Relaxed structures from a DFT study of a free-standing 0.2 nm thick (110) film of CoAl (Pm-3m); 1 atomic layer

They can include metastable forms, forms that only their symmetry keeps from distorting, and reference structures, such as a clean host or a free molecule. Many lattices were held, and may come from another functional.

A film (1 Al and 1 Co atoms), relaxed in PBEsol:
2
Lattice="2.8232 0 0 0 3.9926 0 0 0 15" pbc="T T F"
Co 0 0 7.5
Al 1.412 1.996 7.5

A film (1 Al and 1 Co atoms, net moment 1.1 μB), relaxed in PBEsol:
2
Lattice="2.8232 0 0 0 3.9926 0 0 0 15" pbc="T T F"
Co 0 0 7.5
Al 1.412 1.996 7.5
